Relaxed point defects in MoNa2O4 (Fd-3m)

Each is one defect in a periodic cell, named by the atoms that it adds and removes. Nearby atoms may have rearranged, and its site needn't be the most stable one. Unless it was free, the lattice is the bulk crystal's, which may come from another functional.

One Mo vacancy (Mo11Na24O48), relaxed in r2SCAN:
83
Lattice="9.0672 4.5336 -4.5336 13.6007 0 -13.6007 13.6007 18.1343 -13.6007" pbc="T T T"
O 33.93 20.26 -29.619
O 31.865 20.549 -27.349
O 29.668 19.856 -26.469
O 29.587 20.305 -25.225
Na 27.198 15.706 -24.928
O 27.096 20.382 -22.889
O 27.024 11.36 -22.781
O 25.044 13.449 -22.801
Na 22.714 13.654 -22.66
Na 25.02 15.829 -22.671
O 24.859 18.234 -22.556
Mo 23.775 10.171 -21.529
Mo 23.83 19.253 -21.527
O 22.757 9.132 -20.512
O 24.773 11.206 -20.495
O 22.835 18.233 -20.478
O 24.857 20.283 -20.497
O 20.458 11.478 -20.383
Na 24.925 13.556 -20.395
Na 22.809 15.875 -20.419
O 22.553 13.49 -20.317
Mo 21.485 12.482 -19.327
O 22.488 11.449 -18.297
O 20.45 13.482 -18.29
Na 20.382 15.804 -18.289
O 22.624 20.524 -18.167
Na 20.267 6.786 -18.105
O 18.26 11.238 -18.06
Na 22.649 18.075 -18.128
O 20.262 9.168 -18.043
Na 18.123 13.569 -18.003
O 20.276 18.195 -18.034
Mo 19.254 10.191 -17.01
Mo 19.269 19.231 -17.007
O 18.206 9.175 -16.011
O 20.269 11.208 -15.973
O 18.255 18.215 -15.958
Na 18.158 15.853 -15.918
Na 20.194 4.522 -15.839
Na 18.01 6.725 -15.847
O 17.856 4.32 -15.728
O 20.257 6.899 -15.74
O 16.053 11.382 -15.746
O 18.046 13.462 -15.688
Mo 17.037 12.402 -14.685
Mo 16.949 3.268 -14.603
O 15.975 4.419 -13.656
O 18.054 11.384 -13.653
O 15.969 13.395 -13.676
Na 13.602 4.523 -13.6
Na 15.852 6.761 -13.569
Na 15.889 15.685 -13.635
O 15.778 9.125 -13.479
O 13.722 11.161 -13.496
O 13.492 2.17 -13.309
Mo 14.74 10.142 -12.461
O 13.422 1.735 -12.061
Na 15.855 4.519 -11.353
O 13.71 9.116 -11.443
O 15.753 11.162 -11.422
O 13.465 4.416 -11.306
Na 13.587 6.747 -11.335
Na 11.352 9.041 -11.341
O 11.426 11.404 -11.272
O 13.507 13.41 -11.229
Mo 12.491 3.26 -10.367
Mo 12.445 12.404 -10.223
O 11.548 4.321 -9.277
Na 9.116 4.481 -9.091
Na 11.35 6.747 -9.03
Na 13.568 9.001 -9.043
O 11.198 9.154 -8.955
O 9.153 11.21 -8.952
O 9.168 2.125 -8.919
Na 11.375 4.465 -6.999
Na 6.81 9.008 -6.788
O 6.964 2.367 -6.622
O 9.015 4.393 -6.648
Na 9.084 6.718 -6.65
Mo 7.981 3.399 -5.603
O 6.917 4.399 -4.6
O 4.643 2.12 -4.422
O 2.359 2.211 -2.05
